Relaxed surfaces of GdAl23GeSi5O48 (Pm)

Miller indices refer to the conventional cell with roughly a = 11.9 Å, b = 8.6 Å, c = 9.1 Å, beta = 125.4°. A slab's termination, or an adsorbate's site, needn't be the most stable one. Unless it was free, the lattice is the bulk crystal's, which may come from another functional.

A (001) slab (46 Al, 2 Gd, 2 Ge, 96 O and 10 Si atoms, net moment 14 μB), relaxed in r2SCAN with the first 55 atoms held:
156
Lattice="8.5696 0 0 0 11.8702 0 0 0 29.2884" pbc="T T F"
O 0 3.868 12.31
O 2.873 3.861 12.329
O 5.696 3.861 12.329
O 1.461 9.749 12.272
O 7.109 9.749 12.272
O 4.285 9.774 12.307
Al 1.405 11.67 12.946
Al 7.164 11.67 12.946
Al 4.285 11.637 13.042
Al 0 5.677 13.076
Al 2.869 5.732 13.097
Al 5.7 5.732 13.097
O 1.453 1.624 13.403
O 7.117 1.624 13.403
O 4.285 1.612 13.464
Al 0 2.556 13.535
O 2.859 7.578 13.504
O 5.711 7.578 13.504
Al 2.864 2.599 13.623
Al 5.706 2.599 13.623
Al 1.463 8.602 13.578
Al 4.285 8.57 13.64
Al 7.107 8.602 13.578
O 0 7.604 13.656
O 2.832 11.214 14.14
O 5.737 11.214 14.14
O 0 11.275 14.102
O 1.43 5.318 14.177
O 4.285 5.337 14.197
O 7.14 5.318 14.177
O 0 3.381 15.091
O 2.863 3.477 15.143
O 5.706 3.477 15.143
O 1.472 9.352 15.2
O 4.285 9.438 15.188
O 7.098 9.352 15.2
Si 1.413 4.446 15.714
Si 7.156 4.446 15.714
Si 4.285 4.546 15.737
Si 2.897 10.511 15.723
Si 5.672 10.511 15.723
Ge 0 10.643 15.736
O 0 5.4 16.229
O 4.285 11.573 16.238
O 2.833 5.561 16.291
O 5.736 5.561 16.291
Gd 0 7.544 16.271
O 1.509 11.607 16.292
O 7.06 11.607 16.292
O 1.448 3.658 17.238
O 7.122 3.658 17.238
O 4.285 3.735 17.262
O 0 9.719 17.335
O 2.879 9.799 17.307
O 5.691 9.799 17.307
O 6.642 4.749 7.544
O 1.08 4.452 7.614
O 3.855 4.694 7.616
O 2.903 10.541 7.635
O 5.712 10.53 7.636
O 0.024 10.757 7.67
Ge 8.181 5.249 8.317
Si 2.461 5.055 8.413
Si 5.26 5.137 8.401
Si 1.499 10.942 8.401
Si 4.309 10.868 8.429
Si 7.117 10.931 8.403
O 1.684 0.627 8.802
O 6.903 0.61 8.801
O 1.904 6.519 8.794
O 4.888 6.633 8.84
O 7.754 6.812 8.829
O 4.292 0.506 9.046
Gd 8.561 2.096 9.078
O 5.561 4.402 9.837
O 4.318 10.023 9.82
O 1.463 10.135 9.805
O 7.174 10.124 9.808
O 8.421 4.342 9.851
O 2.758 4.406 9.88
Al 2.849 1.19 10.232
Al 5.67 1.192 10.218
Al 1.51 7.173 10.391
Al 4.399 7.17 10.426
Al 7.252 7.233 10.457
O 1.502 2.322 10.59
O 6.986 2.332 10.558
O 4.249 2.232 10.664
O 2.945 8.086 10.703
O 0.117 8.143 10.813
O 5.807 8.118 10.775
Al 2.885 9.9 11.042
Al 5.726 9.922 11.047
Al 1.439 4.027 11.137
Al 4.241 3.984 11.066
Al 7.042 4.034 11.09
Al 0.026 10.001 11.053
O 2.866 11.783 11.579
O 5.706 11.788 11.578
O 1.404 5.9 11.694
O 4.279 5.9 11.711
O 7.142 5.906 11.691
O 0.004 11.722 11.693
Al 4.285 0.62 17.732
Al 1.473 0.486 17.928
Al 7.096 0.488 17.927
O 0 1.361 17.86
O 2.848 1.535 17.874
O 5.721 1.536 17.874
Al 2.787 6.412 17.866
Al 5.783 6.413 17.864
O 4.285 7.32 17.898
O 1.466 7.543 17.893
O 7.104 7.544 17.893
Al 0 3.105 18.346
Al 4.285 9.073 18.342
Al 2.805 3.348 18.4
Al 5.765 3.35 18.4
Al 1.505 9.35 18.49
Al 7.065 9.351 18.49
O 2.778 5.195 19.148
O 5.792 5.195 19.144
O 1.517 11.137 19.194
O 7.053 11.138 19.192
O 4.285 11.791 19.37
O 1.394 2.929 19.576
O 7.174 2.926 19.575
O 2.953 9.08 19.597
O 5.617 9.081 19.596
O 4.284 2.998 19.708
O 0 8.998 19.664
O 8.566 5.526 20.087
Al 8.567 7.367 20.396
Al 4.285 1.394 20.5
Al 1.702 5.326 20.638
Al 6.858 5.333 20.638
Al 2.821 11.032 20.614
Al 5.753 11.035 20.613
Al 0.002 10.615 20.837
Al 4.279 4.432 20.879
O 0.001 0.574 20.98
Al 1.234 1.973 21.127
Al 7.338 1.972 21.125
O 1.609 7.135 21.088
O 6.956 7.139 21.089
O 2.729 1.004 21.172
O 5.842 1.005 21.172
Al 2.785 8.518 21.318
Al 5.779 8.525 21.319
O 6.963 10.015 21.55
O 4.288 10.507 21.465
O 2.76 4.432 21.648
O 5.798 4.44 21.647
O 1.61 10.012 21.551
O 4.283 7.809 21.809
O 0 2.881 21.947

A (20-1) slab (46 Al, 2 Gd, 2 Ge, 96 O and 10 Si atoms, net moment 14 μB), relaxed in r2SCAN with the first 63 atoms held:
156
Lattice="8.5696 0 0 0 14.868 0 0 0 27.6544" pbc="T T F"
Al 4.285 2.774 11.722
Al 1.405 2.872 11.746
Al 7.164 2.872 11.746
O 0 4.061 11.723
O 0 7.006 11.722
Al 0 10.171 11.701
O 2.863 4.118 11.808
O 5.706 4.118 11.808
Al 2.869 10.156 11.757
Al 5.7 10.156 11.757
O 4.285 11.487 11.847
O 2.833 6.96 11.888
O 5.736 6.96 11.888
O 1.421 11.495 11.861
O 7.149 11.495 11.861
O 1.509 14.404 11.998
O 7.06 14.404 11.998
O 4.285 14.454 11.959
Al 2.806 5.523 12.928
Al 5.764 5.523 12.928
Al 4.285 12.943 12.892
Al 1.441 12.919 12.968
Al 7.128 12.919 12.968
O 4.285 2.527 13.599
O 1.453 2.59 13.605
O 7.117 2.59 13.605
O 2.859 9.924 13.634
O 5.711 9.924 13.634
O 0 9.775 13.673
O 4.285 5.458 13.898
Gd 0 7.167 13.86
O 0 12.84 13.916
O 2.886 12.861 13.905
O 5.684 12.861 13.905
O 1.503 5.592 14.056
O 7.066 5.592 14.056
Al 0 2.545 14.545
Al 2.864 2.462 14.596
Al 5.706 2.462 14.596
Al 4.285 9.883 14.633
Al 1.463 9.947 14.66
Al 7.107 9.947 14.66
O 0 1.074 15.513
O 2.863 1.031 15.613
O 5.706 1.031 15.613
O 1.472 8.403 15.559
O 4.285 8.423 15.644
O 7.098 8.403 15.559
O 0 3.888 15.736
O 2.873 3.869 15.731
O 5.696 3.869 15.731
O 4.285 11.322 15.707
O 1.461 11.355 15.679
O 7.109 11.355 15.679
Al 1.478 5.168 15.831
Al 4.285 5.228 15.77
Al 7.092 5.168 15.831
Al 2.863 12.685 15.778
Al 5.706 12.685 15.778
Al 0 12.704 15.905
O 1.448 13.831 15.99
O 7.122 13.831 15.99
O 4.285 13.814 16.07
O 2.869 2.042 7.717
O 5.701 2.042 7.717
O 4.285 9.536 7.738
O 1.442 9.606 7.723
O 7.128 9.606 7.723
O 0 1.928 7.775
Al 0 9.437 8.526
Al 4.285 1.939 8.575
Al 1.451 1.957 8.576
Al 7.119 1.957 8.576
Al 2.857 9.407 8.569
Al 5.713 9.407 8.569
O 0 7.996 9.635
O 1.523 0.506 9.735
O 7.046 0.506 9.735
O 1.457 3.44 9.725
O 7.113 3.44 9.725
O 2.859 7.973 9.725
O 5.711 7.973 9.725
O 4.285 0.516 9.78
O 4.285 3.425 9.777
O 0 10.818 9.834
O 2.861 10.83 9.83
O 5.709 10.83 9.83
Al 2.851 4.651 9.995
Al 5.718 4.651 9.995
O 1.444 5.852 9.988
O 7.126 5.852 9.988
Al 0 4.673 10.07
O 4.285 5.84 10.056
Al 1.445 12.06 10.059
Al 4.285 12.072 10.053
Al 7.124 12.06 10.059
O 0 13.189 10.079
O 2.868 13.237 10.149
O 5.701 13.237 10.149
Si 1.409 7.469 10.669
Si 4.285 7.467 10.747
Si 7.161 7.469 10.669
Ge 0 0.064 10.775
Si 2.872 0.084 10.806
Si 5.698 0.084 10.806
O 0 1.692 11.524
O 2.843 1.688 11.491
O 5.726 1.688 11.491
O 4.285 9.047 11.502
O 1.427 9.056 11.494
O 7.142 9.056 11.494
O 0 6.285 16.139
O 2.884 6.317 16.194
O 5.686 6.317 16.194
Si 1.419 0.529 16.691
Si 7.151 0.529 16.691
Si 4.285 0.513 16.775
Si 2.904 7.927 16.814
Si 5.666 7.927 16.814
Ge 0 7.935 16.955
O 2.841 9.623 17.415
O 5.728 9.623 17.415
O 4.285 2.144 17.483
O 1.435 2.176 17.474
O 7.135 2.176 17.474
Al 0 3.338 17.47
Al 2.872 3.33 17.505
Al 5.697 3.33 17.505
O 0 9.648 17.523
Al 4.285 10.794 17.482
Al 1.409 10.856 17.496
Al 7.16 10.856 17.496
O 0 12.001 17.641
O 0 0.149 17.694
O 2.825 0.056 17.787
O 5.744 0.056 17.787
O 4.285 4.537 17.806
O 1.433 4.562 17.777
O 7.137 4.562 17.777
O 2.844 12.028 17.754
O 5.726 12.028 17.754
O 1.531 7.487 17.904
O 4.285 7.518 17.878
O 7.039 7.487 17.904
Al 2.822 13.483 18.924
Al 5.747 13.483 18.924
Al 1.458 5.994 18.993
Al 4.285 6.005 18.982
Al 7.112 5.994 18.993
O 4.285 13.373 19.723
O 0 5.953 19.794
O 2.87 5.863 19.856
O 5.699 5.863 19.856
Gd 0 14.825 19.932
O 1.493 13.512 19.965
O 7.077 13.512 19.965
